Relaxed structures from a DFT study of Co substituting for Al at the Σ5 (310)[001] symmetric tilt grain boundary in θ-CuAl2

They can include metastable forms and reference structures, such as a clean host or a free molecule. Learned potentials proposed many of the starting structures, and made any amorphous part.

A slab (111 Al, 1 Co and 56 Cu atoms, net moment 1.4 μB), relaxed in r2SCAN with the first 28 atoms held:
168
Lattice="9.5995 0 0 -2.3999 9.4891 0 0 0 38.23" pbc="T T F"
Cu -1.171 4.779 16.171
Cu 1.175 4.779 16.171
Cu 3.628 4.779 16.171
Cu 5.974 4.779 16.171
Al 2.402 2.585 16.505
Al 7.201 2.585 16.505
Al 0.002 8.845 16.641
Al 4.801 8.845 16.641
Al 0.002 6.408 18.136
Al 4.801 6.408 18.136
Cu 1.198 1.093 18.152
Cu 3.605 1.093 18.152
Cu 5.998 1.093 18.152
Cu 8.405 1.093 18.152
Al 0.002 3.423 18.158
Al 4.801 3.423 18.158
Al 2.402 5.254 18.166
Al 7.201 5.254 18.166
Al 2.402 8.339 18.163
Al 7.201 8.339 18.163
Al 0.002 8.835 19.67
Al 4.801 8.835 19.67
Al 2.402 2.576 19.808
Al 7.201 2.576 19.808
Cu -1.171 4.767 20.154
Cu 1.176 4.767 20.154
Cu 3.628 4.767 20.154
Cu 5.975 4.767 20.154
Al 2.413 0.143 6.519
Al 7.212 0.143 6.518
Al 0.013 6.917 6.592
Al 4.812 6.917 6.591
Cu -1.176 4.749 6.793
Cu 1.204 4.749 6.789
Cu 3.623 4.749 6.792
Cu 6.003 4.75 6.79
Al 2.415 8.763 7.141
Al 7.214 8.763 7.139
Al 0.012 2.617 7.184
Al 4.812 2.617 7.184
Al 2.41 3.215 8.348
Al 7.21 3.215 8.348
Al 2.414 6.342 8.288
Al 7.214 6.343 8.288
Cu 1.215 0.979 8.628
Cu 3.606 0.979 8.628
Cu 6.015 0.979 8.629
Cu 8.405 0.979 8.629
Al 0.018 5.065 9.022
Al 4.817 5.065 9.022
Al 0.012 8.248 8.978
Al 4.812 8.248 8.977
Al 0.006 2.603 10.167
Al 4.805 2.604 10.167
Al 2.412 8.93 10.276
Al 7.211 8.93 10.276
Cu -1.189 6.697 10.547
Cu 1.218 6.698 10.548
Cu 3.611 6.697 10.547
Cu 6.017 6.698 10.548
Al 2.413 4.451 10.759
Al 7.212 4.451 10.759
Al 2.407 1.226 10.881
Al 7.207 1.226 10.881
Al 0.008 5.127 12.143
Al 4.807 5.127 12.144
Al 0.009 8.323 12.115
Al 4.809 8.323 12.116
Cu 1.206 2.886 12.4
Cu 3.603 2.886 12.403
Cu 6.006 2.886 12.4
Cu 8.403 2.886 12.403
Al 0.004 0.638 12.689
Al 4.805 0.637 12.688
Al 2.412 6.974 12.778
Al 7.212 6.975 12.778
Al 2.4 4.54 13.942
Al 7.2 4.54 13.943
Al 2.403 1.351 14.064
Al 7.204 1.35 14.063
Cu -1.193 8.602 14.37
Cu 1.202 8.6 14.368
Cu 3.607 8.603 14.369
Cu 6.001 8.6 14.369
Al 0.003 6.338 14.54
Al 4.801 6.339 14.54
Al 0.003 3.156 14.627
Al 4.803 3.156 14.627
Al 0 0.771 15.909
Al 4.799 0.77 15.909
Al 2.402 6.984 15.893
Al 7.202 6.983 15.893
Al 0.003 0.75 20.407
Al 4.8 0.751 20.409
Al 2.401 6.972 20.434
Al 7.202 6.971 20.435
Al 0.006 3.139 21.677
Al 4.804 3.141 21.681
Al 0.002 6.32 21.795
Al 4.801 6.321 21.788
Cu -1.193 8.582 21.955
Cu 1.2 8.581 21.957
Cu 3.607 8.582 21.953
Cu 5.999 8.582 21.956
Al 2.406 1.329 22.242
Al 7.2 1.328 22.244
Al 2.403 4.533 22.383
Al 7.199 4.53 22.382
Al 0.006 0.62 23.624
Al 4.804 0.618 23.628
Al 2.408 6.955 23.564
Al 7.21 6.952 23.562
Cu 1.207 2.86 23.892
Cu 3.603 2.863 23.899
Cu 6.006 2.862 23.9
Cu 8.404 2.861 23.889
Al 0.006 5.109 24.184
Al 4.805 5.112 24.18
Al 0.006 8.297 24.217
Al 4.804 8.3 24.212
Al 2.41 1.218 25.434
Al 7.205 1.217 25.433
Al 2.403 4.435 25.527
Al 7.213 4.432 25.528
Cu -1.189 6.677 25.818
Cu 1.209 6.678 25.816
Cu 3.611 6.684 25.807
Cu 6.01 6.682 25.802
Al 7.21 8.915 26.049
Al 0.007 2.602 26.123
Al 4.805 2.607 26.135
Al 2.406 8.918 26.054
Al 0.012 5.016 27.339
Al 4.811 5.027 27.331
Al 0.017 8.222 27.468
Al 4.809 8.227 27.458
Cu 1.214 0.971 27.666
Cu 3.601 0.978 27.675
Cu 6.013 0.979 27.674
Cu 8.404 0.972 27.662
Al 2.395 3.213 27.93
Al 7.216 3.213 27.927
Al 2.41 6.374 28.049
Al 7.205 6.365 28.047
Al 0.005 2.514 29.244
Al 4.803 2.522 29.241
Al 2.41 8.846 29.194
Al 7.21 8.824 29.182
Cu -1.186 4.729 29.588
Cu 1.2 4.733 29.589
Cu 3.611 4.756 29.565
Cu 6.002 4.751 29.564
Al 2.389 0.636 29.932
Al 7.227 0.637 29.927
Al 0.008 6.962 29.885
Al 4.805 6.965 29.882
Al 2.417 6.375 31.032
Al 7.198 6.36 31.038
Al 7.126 3.091 31.149
Al 2.489 3.097 31.152
Co 4.809 3.579 31.42
Cu -1.204 8.506 31.418
Cu 1.223 8.529 31.413
Cu 3.594 8.537 31.412
Cu 6.017 8.512 31.415
Al 0.007 1.179 31.631
Al 4.806 1.219 31.719
Al 0.008 3.868 31.692

A slab (111 Al, 1 Co and 56 Cu atoms), relaxed in r2SCAN with the first 28 atoms held:
168
Lattice="9.5995 0 0 -2.3999 9.4891 0 0 0 38.23" pbc="T T F"
Cu -1.171 4.779 16.171
Cu 1.175 4.779 16.171
Cu 3.628 4.779 16.171
Cu 5.974 4.779 16.171
Al 2.402 2.585 16.505
Al 7.201 2.585 16.505
Al 0.002 8.845 16.641
Al 4.801 8.845 16.641
Al 0.002 6.408 18.136
Al 4.801 6.408 18.136
Cu 1.198 1.093 18.152
Cu 3.605 1.093 18.152
Cu 5.998 1.093 18.152
Cu 8.405 1.093 18.152
Al 0.002 3.423 18.158
Al 4.801 3.423 18.158
Al 2.402 5.254 18.166
Al 7.201 5.254 18.166
Al 2.402 8.339 18.163
Al 7.201 8.339 18.163
Al 0.002 8.835 19.67
Al 4.801 8.835 19.67
Al 2.402 2.576 19.808
Al 7.201 2.576 19.808
Cu -1.171 4.767 20.154
Cu 1.176 4.767 20.154
Cu 3.628 4.767 20.154
Cu 5.975 4.767 20.154
Al 2.41 0.143 6.518
Al 7.209 0.142 6.519
Al 0.005 6.918 6.591
Al 4.803 6.917 6.59
Cu -1.182 4.749 6.793
Cu 3.618 4.748 6.791
Cu 5.998 4.75 6.79
Cu 1.198 4.75 6.79
Al 2.41 8.764 7.14
Al 7.21 8.764 7.141
Al 0.008 2.618 7.185
Al 4.808 2.616 7.181
Al 2.407 3.214 8.347
Al 7.205 3.215 8.349
Al 2.411 6.343 8.286
Al 7.209 6.343 8.287
Cu 1.212 0.979 8.628
Cu 3.603 0.979 8.63
Cu 6.012 0.979 8.627
Cu 8.402 0.98 8.63
Al 0.013 5.065 9.023
Al 4.813 5.065 9.022
Al 0.009 8.249 8.977
Al 4.809 8.248 8.976
Al 0.003 2.603 10.168
Al 4.802 2.604 10.166
Al 2.409 8.931 10.276
Al 7.208 8.931 10.277
Cu -1.192 6.698 10.548
Cu 1.215 6.698 10.546
Cu 3.608 6.697 10.546
Cu 6.015 6.698 10.547
Al 2.41 4.45 10.758
Al 7.21 4.451 10.759
Al 2.405 1.226 10.881
Al 7.205 1.225 10.88
Al 0.007 5.127 12.142
Al 4.806 5.127 12.142
Al 0.007 8.323 12.116
Al 4.806 8.323 12.115
Cu 1.205 2.885 12.399
Cu 3.601 2.885 12.402
Cu 6.005 2.885 12.399
Cu 8.401 2.885 12.405
Al 0.003 0.638 12.689
Al 4.803 0.637 12.688
Al 2.41 6.974 12.777
Al 7.211 6.974 12.778
Al 2.399 4.54 13.942
Al 7.199 4.54 13.943
Al 7.2 1.35 14.065
Al 2.402 1.351 14.063
Cu -1.195 8.603 14.37
Cu 1.199 8.599 14.368
Cu 3.605 8.601 14.369
Cu 6 8.599 14.368
Al 0.001 6.338 14.538
Al 4.802 6.338 14.539
Al 0.003 3.156 14.627
Al 4.802 3.158 14.625
Al -0.002 0.771 15.907
Al 4.799 0.772 15.906
Al 2.402 6.983 15.891
Al 7.2 6.984 15.893
Al -0.001 0.754 20.409
Al 4.802 0.754 20.403
Al 2.402 6.972 20.433
Al 7.202 6.976 20.433
Al 0.001 3.139 21.684
Al 4.814 3.14 21.676
Al 0.002 6.327 21.784
Al 4.801 6.328 21.775
Cu 1.201 8.588 21.95
Cu 3.609 8.589 21.948
Cu -1.191 8.582 21.958
Cu 6.003 8.587 21.964
Al 2.404 1.328 22.238
Al 7.214 1.334 22.253
Al 2.405 4.527 22.372
Al 7.206 4.532 22.387
Al 2.407 6.96 23.537
Al 0.011 0.615 23.643
Al 4.806 0.62 23.615
Al 7.21 6.956 23.565
Cu 1.212 2.858 23.891
Cu 3.616 2.856 23.873
Cu 6.015 2.861 23.91
Cu 8.41 2.866 23.917
Al -0.004 5.114 24.169
Al 4.822 5.114 24.156
Al 0.003 8.306 24.215
Al 4.813 8.317 24.211
Al 2.398 1.224 25.44
Al 2.417 4.474 25.433
Al 7.236 1.222 25.461
Al 7.216 4.425 25.562
Cu -1.194 6.676 25.837
Cu 1.199 6.68 25.78
Cu 3.607 6.698 25.756
Cu 6.002 6.677 25.797
Al 2.401 8.92 26.042
Al 0.013 2.592 26.145
Al 4.801 2.58 26.11
Al 7.206 8.921 26.081
Al 4.769 5.047 27.283
Al -0.024 5.007 27.38
Al 4.797 8.22 27.437
Al 0.03 8.151 27.468
Cu 1.203 0.962 27.722
Cu 3.59 0.963 27.672
Cu 6.024 0.966 27.657
Cu 8.415 0.984 27.758
Al 2.326 3.273 27.761
Al 7.261 3.2 27.951
Al 2.36 6.339 27.992
Al 7.171 6.322 28.034
Al 4.802 2.629 29.054
Al 2.457 8.745 29.111
Al 7.085 8.753 29.205
Al 0.067 2.431 29.515
Cu 3.515 4.759 29.45
Cu 5.918 4.78 29.53
Cu 1.162 4.696 29.606
Al 2.38 0.119 29.746
Cu 8.361 4.645 29.673
Al 4.641 6.926 29.869
Al 7.144 0.69 29.979
Co 2.571 2.416 29.972
Al 0.018 6.837 30
Al 6.882 3.098 31.032
Al 7.11 6.35 30.965
Al 4.528 1.194 31.362
Al 2.406 6.218 31.353
Cu 3.458 8.52 31.365
Cu 5.9 8.463 31.358
Cu -1.319 8.393 31.468
Al 4.347 3.886 31.556
Cu 1.107 8.457 31.618
Al 1.67 3.707 31.833
Al 1.762 1.118 32.093

A slab (112 Al and 56 Cu atoms), relaxed in r2SCAN with the first 28 atoms held:
168
Lattice="9.5995 0 0 -2.3999 9.4891 0 0 0 38.23" pbc="T T F"
Cu -1.171 4.779 16.171
Cu 1.175 4.779 16.171
Cu 3.628 4.779 16.171
Cu 5.974 4.779 16.171
Al 2.402 2.585 16.505
Al 7.201 2.585 16.505
Al 0.002 8.845 16.641
Al 4.801 8.845 16.641
Al 0.002 6.408 18.136
Al 4.801 6.408 18.136
Cu 1.198 1.093 18.152
Cu 3.605 1.093 18.152
Cu 5.998 1.093 18.152
Cu 8.405 1.093 18.152
Al 0.002 3.423 18.158
Al 4.801 3.423 18.158
Al 2.402 5.254 18.166
Al 7.201 5.254 18.166
Al 2.402 8.339 18.163
Al 7.201 8.339 18.163
Al 0.002 8.835 19.67
Al 4.801 8.835 19.67
Al 2.402 2.576 19.808
Al 7.201 2.576 19.808
Cu -1.171 4.767 20.154
Cu 1.176 4.767 20.154
Cu 3.628 4.767 20.154
Cu 5.975 4.767 20.154
Al 2.411 0.139 6.517
Al 7.21 0.136 6.516
Al 0.006 6.914 6.588
Al 4.807 6.912 6.587
Cu -1.18 4.746 6.79
Cu 1.2 4.747 6.788
Cu 3.619 4.745 6.79
Cu 5.999 4.745 6.788
Al 2.411 8.759 7.137
Al 7.212 8.758 7.137
Al 0.009 2.615 7.184
Al 4.808 2.613 7.181
Al 2.408 3.211 8.346
Al 7.207 3.212 8.347
Al 2.412 6.339 8.286
Al 7.21 6.338 8.286
Cu 1.212 0.975 8.626
Cu 3.603 0.975 8.627
Cu 6.012 0.975 8.626
Cu 8.403 0.975 8.626
Al 0.014 5.062 9.021
Al 4.814 5.062 9.02
Al 0.009 8.244 8.975
Al 4.809 8.243 8.974
Al 0.003 2.6 10.166
Al 4.802 2.601 10.165
Al 2.409 8.928 10.276
Al 7.209 8.927 10.275
Cu -1.191 6.694 10.547
Cu 1.215 6.695 10.546
Cu 3.608 6.694 10.545
Cu 6.015 6.695 10.547
Al 2.411 4.448 10.757
Al 7.211 4.447 10.757
Al 2.405 1.223 10.879
Al 7.205 1.222 10.879
Al 0.007 5.123 12.141
Al 4.805 5.124 12.14
Al 0.008 8.322 12.115
Al 4.807 8.321 12.114
Cu 1.205 2.882 12.399
Cu 3.602 2.883 12.402
Cu 6.005 2.883 12.398
Cu 8.401 2.883 12.403
Al 0.004 0.635 12.688
Al 4.802 0.635 12.688
Al 2.411 6.973 12.777
Al 7.21 6.972 12.777
Al 2.4 4.539 13.941
Al 7.199 4.538 13.942
Al 2.404 1.349 14.065
Al 7.201 1.348 14.064
Cu -1.194 8.601 14.369
Cu 1.2 8.598 14.368
Cu 3.606 8.6 14.368
Cu 6 8.598 14.368
Al 0.002 6.337 14.538
Al 4.801 6.337 14.538
Al 0.004 3.156 14.626
Al 4.802 3.156 14.625
Al -0.002 0.77 15.908
Al 4.799 0.77 15.907
Al 2.401 6.984 15.893
Al 7.2 6.984 15.892
Al -0.001 0.757 20.409
Al 4.801 0.754 20.404
Al 2.401 6.975 20.432
Al 7.201 6.975 20.434
Al 0.002 3.143 21.687
Al 4.807 3.142 21.678
Al 0.001 6.328 21.784
Al 4.805 6.328 21.783
Cu 3.607 8.586 21.949
Cu -1.195 8.586 21.956
Cu 1.2 8.587 21.951
Cu 6 8.59 21.959
Al 2.4 1.331 22.248
Al 7.208 1.336 22.243
Al 2.399 4.53 22.377
Al 7.203 4.534 22.382
Al 0.004 0.622 23.635
Al 4.806 0.621 23.62
Al 2.405 6.961 23.554
Al 7.206 6.959 23.558
Cu 1.21 2.865 23.907
Cu 3.608 2.866 23.893
Cu 6.006 2.865 23.894
Cu 8.405 2.871 23.907
Al 0.002 5.119 24.173
Al 4.814 5.123 24.173
Al 0.005 8.299 24.209
Al 4.803 8.311 24.212
Al 2.404 1.215 25.434
Al 7.222 1.231 25.44
Al 7.2 4.446 25.521
Al 2.418 4.476 25.472
Cu -1.19 6.684 25.818
Cu 1.202 6.68 25.805
Cu 3.608 6.698 25.791
Cu 6.008 6.699 25.802
Al 2.409 8.918 26.04
Al 0.011 2.612 26.138
Al 4.811 2.607 26.123
Al 7.217 8.924 26.068
Al 4.803 5.06 27.32
Al 0.003 5.027 27.363
Al 0.028 8.203 27.479
Al 4.805 8.225 27.463
Cu 3.614 0.976 27.649
Cu 1.209 0.988 27.688
Cu 6.025 0.973 27.662
Cu 8.411 0.985 27.702
Al 2.386 3.258 27.814
Al 7.211 3.246 27.897
Al 2.385 6.38 28.041
Al 7.189 6.417 28.044
Al 4.862 2.559 29.181
Al 2.439 8.803 29.187
Al 7.196 8.842 29.232
Al -0.065 2.558 29.299
Cu 3.588 4.764 29.543
Cu 1.195 4.747 29.649
Cu -1.191 4.77 29.587
Cu 5.987 4.794 29.556
Al 2.425 0.372 29.802
Al 7.226 0.634 29.939
Al 4.726 6.947 29.889
Al 0.081 6.964 29.978
Al 2.475 2.847 30.536
Al 7.141 3.079 30.948
Al 7.208 6.415 30.997
Al 2.409 6.262 31.38
Cu 3.594 8.49 31.402
Cu 6.005 8.492 31.385
Cu -1.216 8.535 31.484
Al 4.916 1.236 31.572
Cu 1.232 8.585 31.564
Al 4.768 3.996 31.694
Al 2.142 1.094 32.456
Al 2.344 3.987 32.886

A slab (111 Al, 1 Co and 56 Cu atoms), relaxed in r2SCAN with the first 28 atoms held:
168
Lattice="9.5995 0 0 -2.3999 9.4891 0 0 0 38.23" pbc="T T F"
Cu -1.171 4.779 16.171
Cu 1.175 4.779 16.171
Cu 3.628 4.779 16.171
Cu 5.974 4.779 16.171
Al 2.402 2.585 16.505
Al 7.201 2.585 16.505
Al 0.002 8.845 16.641
Al 4.801 8.845 16.641
Al 0.002 6.408 18.136
Al 4.801 6.408 18.136
Cu 1.198 1.093 18.152
Cu 3.605 1.093 18.152
Cu 5.998 1.093 18.152
Cu 8.405 1.093 18.152
Al 0.002 3.423 18.158
Al 4.801 3.423 18.158
Al 2.402 5.254 18.166
Al 7.201 5.254 18.166
Al 2.402 8.339 18.163
Al 7.201 8.339 18.163
Al 0.002 8.835 19.67
Al 4.801 8.835 19.67
Al 2.402 2.576 19.808
Al 7.201 2.576 19.808
Cu -1.171 4.767 20.154
Cu 1.176 4.767 20.154
Cu 3.628 4.767 20.154
Cu 5.975 4.767 20.154
Al 2.655 0.071 6.576
Cu 3.617 4.296 6.617
Al -0.142 6.878 6.601
Al 4.582 9.32 6.553
Cu 1.182 4.713 6.716
Cu 5.935 4.595 6.806
Al 4.352 6.584 6.808
Al 4.826 2.152 6.88
Cu 8.373 4.684 6.854
Al 7.248 8.852 7.057
Al -0.024 2.596 7.228
Al 2.287 7.921 7.933
Al 7.14 6.357 8.206
Al 2.428 3.121 8.325
Al 7.11 3.076 8.344
Co 2.582 5.581 8.511
Cu 5.989 0.784 8.648
Cu 8.381 0.9 8.615
Cu 1.21 0.974 8.63
Cu 3.62 0.864 8.722
Al 0.149 5.084 8.972
Al 4.907 8.173 9.021
Al -0.146 8.255 9.034
Al 4.811 4.949 9.062
Al -0.042 2.598 10.137
Al 4.865 2.481 10.182
Al 7.196 8.928 10.339
Cu -1.179 6.643 10.533
Cu 1.254 6.735 10.469
Al 2.431 8.964 10.492
Cu 6.05 6.636 10.552
Cu 3.633 6.7 10.55
Al 7.215 4.397 10.727
Al 2.442 4.484 10.724
Al 2.383 1.22 10.899
Al 7.232 1.21 10.882
Al 0.029 5.134 12.113
Al 0.016 8.301 12.104
Al 4.825 8.289 12.115
Al 4.835 5.121 12.162
Cu 1.219 2.914 12.357
Cu 3.609 2.909 12.379
Cu 6.024 2.871 12.422
Cu 8.414 2.875 12.403
Al 0.022 0.651 12.708
Al 4.807 0.695 12.809
Al 2.415 6.972 12.766
Al 7.237 6.96 12.778
Al 2.403 4.542 13.936
Al 7.211 4.525 13.948
Al 7.228 1.349 14.086
Al 2.396 1.362 14.06
Cu -1.19 8.601 14.368
Cu 1.204 8.592 14.372
Cu 3.616 8.589 14.382
Cu 6.009 8.592 14.363
Al 0.007 6.333 14.53
Al 0.018 3.157 14.616
Al 4.804 3.16 14.625
Al 4.804 6.336 14.551
Al 0.003 0.773 15.906
Al 4.8 0.773 15.908
Al 2.403 6.982 15.9
Al 7.208 6.981 15.89
Al 4.801 0.749 20.408
Al 0 0.752 20.408
Al 2.398 6.973 20.436
Al 7.199 6.971 20.436
Al 0.004 3.141 21.678
Al 4.803 3.14 21.677
Al 0.001 6.321 21.793
Al 4.801 6.322 21.791
Cu -1.195 8.581 21.954
Cu 1.197 8.582 21.959
Cu 3.605 8.581 21.954
Cu 5.998 8.582 21.958
Al 2.401 1.326 22.244
Al 7.201 1.326 22.245
Al 2.399 4.533 22.382
Al 7.2 4.532 22.381
Al 0.004 0.617 23.632
Al 4.802 0.617 23.631
Al 2.406 6.956 23.565
Al 7.205 6.955 23.564
Cu 1.204 2.86 23.895
Cu 3.601 2.863 23.891
Cu 6.005 2.861 23.895
Cu 8.401 2.863 23.893
Al 0.003 5.109 24.183
Al 4.803 5.109 24.182
Al 0.002 8.299 24.218
Al 4.801 8.298 24.217
Al 2.407 1.221 25.435
Al 7.206 1.22 25.434
Al 2.405 4.427 25.534
Al 7.205 4.427 25.534
Cu -1.192 6.676 25.813
Cu 1.205 6.676 25.81
Cu 3.608 6.676 25.813
Cu 6.005 6.675 25.809
Al 0.005 2.604 26.125
Al 4.804 2.603 26.124
Al 2.406 8.915 26.051
Al 7.206 8.914 26.052
Al 0.008 5.016 27.339
Al 4.807 5.015 27.339
Al 0.01 8.229 27.453
Al 4.81 8.229 27.452
Cu 1.213 0.978 27.673
Cu 3.604 0.978 27.672
Cu 6.012 0.977 27.673
Cu 8.403 0.978 27.671
Al 2.406 3.213 27.942
Al 7.205 3.212 27.942
Al 2.405 6.378 28.047
Al 7.205 6.378 28.047
Al 0.005 2.528 29.244
Al 4.805 2.527 29.245
Al 2.41 8.836 29.192
Al 7.21 8.837 29.192
Cu -1.19 4.748 29.588
Cu 1.202 4.748 29.586
Cu 3.61 4.749 29.589
Cu 6.001 4.748 29.587
Al 2.407 0.629 29.933
Al 7.207 0.631 29.934
Al 0.004 6.982 29.867
Al 4.804 6.982 29.867
Al 2.404 6.385 31.034
Al 7.204 6.385 31.034
Al 2.41 3.051 31.088
Al 7.211 3.053 31.089
Cu -1.205 8.519 31.422
Cu 1.216 8.518 31.421
Cu 3.595 8.519 31.422
Cu 6.016 8.518 31.42
Al 0.003 1.198 31.63
Al 4.801 1.196 31.63
Al 0.012 3.917 31.703
Al 4.811 3.915 31.703

A slab (111 Al, 1 Co and 56 Cu atoms), relaxed in r2SCAN with the first 28 atoms held:
168
Lattice="9.5995 0 0 -2.3999 9.4891 0 0 0 38.23" pbc="T T F"
Cu -1.171 4.779 16.171
Cu 1.175 4.779 16.171
Cu 3.628 4.779 16.171
Cu 5.974 4.779 16.171
Al 2.402 2.585 16.505
Al 7.201 2.585 16.505
Al 0.002 8.845 16.641
Al 4.801 8.845 16.641
Al 0.002 6.408 18.136
Al 4.801 6.408 18.136
Cu 1.198 1.093 18.152
Cu 3.605 1.093 18.152
Cu 5.998 1.093 18.152
Cu 8.405 1.093 18.152
Al 0.002 3.423 18.158
Al 4.801 3.423 18.158
Al 2.402 5.254 18.166
Al 7.201 5.254 18.166
Al 2.402 8.339 18.163
Al 7.201 8.339 18.163
Al 0.002 8.835 19.67
Al 4.801 8.835 19.67
Al 2.402 2.576 19.808
Al 7.201 2.576 19.808
Cu -1.171 4.767 20.154
Cu 1.176 4.767 20.154
Cu 3.628 4.767 20.154
Cu 5.975 4.767 20.154
Al 2.412 0.141 6.52
Al 7.212 0.143 6.518
Al 0.009 6.916 6.593
Al 4.811 6.917 6.591
Cu -1.177 4.748 6.793
Cu 1.203 4.749 6.792
Cu 3.623 4.749 6.794
Cu 6.003 4.749 6.791
Al 2.414 8.762 7.14
Al 7.213 8.762 7.14
Al 0.012 2.615 7.183
Al 4.812 2.617 7.185
Al 2.41 3.213 8.349
Al 7.21 3.213 8.348
Al 2.414 6.343 8.288
Al 7.215 6.342 8.287
Cu 1.215 0.979 8.629
Cu 3.605 0.978 8.629
Cu 6.015 0.979 8.63
Cu 8.405 0.978 8.629
Al 0.017 5.063 9.024
Al 4.817 5.064 9.023
Al 0.012 8.248 8.978
Al 4.811 8.248 8.977
Al 0.004 2.602 10.168
Al 4.804 2.602 10.168
Al 2.412 8.93 10.278
Al 7.211 8.93 10.276
Cu -1.189 6.697 10.546
Cu 1.217 6.697 10.549
Cu 3.61 6.697 10.547
Cu 6.017 6.698 10.548
Al 2.412 4.45 10.76
Al 7.211 4.45 10.759
Al 2.407 1.223 10.881
Al 7.207 1.224 10.881
Al 0.007 5.126 12.142
Al 4.807 5.126 12.142
Al 0.008 8.322 12.116
Al 4.808 8.324 12.116
Cu 1.206 2.884 12.4
Cu 3.602 2.884 12.404
Cu 6.005 2.885 12.402
Cu 8.402 2.884 12.405
Al 0.003 0.636 12.689
Al 4.804 0.636 12.691
Al 2.412 6.973 12.779
Al 7.212 6.975 12.778
Al 2.399 4.539 13.943
Al 7.2 4.54 13.942
Al 2.401 1.349 14.066
Al 7.203 1.349 14.065
Cu -1.194 8.6 14.37
Cu 1.201 8.598 14.371
Cu 3.606 8.601 14.37
Cu 6 8.599 14.368
Al 0.002 6.338 14.539
Al 4.801 6.339 14.538
Al 0.003 3.156 14.627
Al 4.802 3.156 14.627
Al 0 0.769 15.908
Al 4.8 0.77 15.908
Al 2.404 6.984 15.894
Al 7.2 6.984 15.892
Al 0.002 0.748 20.399
Al 4.804 0.751 20.41
Al 2.405 6.976 20.435
Al 7.201 6.975 20.431
Al 0.01 3.133 21.666
Al 4.808 3.141 21.687
Al 0.003 6.326 21.783
Al 4.804 6.326 21.783
Cu -1.19 8.587 21.951
Cu 1.202 8.583 21.96
Cu 3.609 8.585 21.962
Cu 6.004 8.584 21.956
Al 2.413 1.327 22.249
Al 7.202 1.329 22.24
Al 2.407 4.53 22.379
Al 7.201 4.528 22.381
Al 0.015 0.618 23.628
Al 4.806 0.618 23.636
Al 2.416 6.951 23.559
Al 7.21 6.961 23.55
Cu 1.208 2.859 23.876
Cu 3.607 2.865 23.91
Cu 6.013 2.856 23.908
Cu 8.413 2.857 23.876
Al 0.014 5.109 24.17
Al 4.804 5.119 24.165
Al 0.015 8.309 24.215
Al 4.806 8.301 24.216
Al 2.418 1.225 25.447
Al 7.232 1.214 25.445
Al 2.389 4.433 25.513
Al 7.223 4.468 25.468
Cu -1.184 6.701 25.785
Cu 1.21 6.676 25.786
Cu 3.616 6.67 25.821
Cu 6.014 6.69 25.8
Al 0.032 2.593 26.108
Al 4.826 2.591 26.107
Al 2.437 8.912 26.053
Al 7.248 8.935 26.063
Al -0.045 5.022 27.313
Al 4.787 5.052 27.343
Al 0.024 8.232 27.418
Al 4.88 8.206 27.466
Cu 1.267 1.006 27.726
Cu 3.628 0.955 27.701
Cu 6.045 0.96 27.72
Cu 8.458 0.979 27.66
Al 7.251 3.245 27.811
Al 2.285 3.264 27.921
Al 2.347 6.243 28.017
Al 7.188 6.403 28.037
Al 4.77 2.771 28.866
Al 2.453 8.638 29.051
Al -2.208 8.838 29.212
Al -0.031 2.516 29.308
Cu 8.294 4.712 29.512
Cu 1.069 4.756 29.614
Cu 5.924 4.787 29.597
Cu 3.501 4.71 29.689
Al 7.359 0.368 29.843
Al -0.031 6.988 29.824
Al 4.843 6.914 29.933
Al 2.606 0.984 30.15
Co 5.16 1.065 30.358
Al 6.9 2.785 30.823
Al 2.345 6.412 31.035
Al 7.278 6.314 31.143
Cu 1.303 8.611 31.27
Cu 3.667 8.457 31.386
Cu -1.098 8.568 31.409
Al 4.331 2.936 31.497
Al 1.869 3.378 31.487
Cu 6.128 8.451 31.453
Al 0.018 1.191 31.704
Al -0.574 4.031 31.804
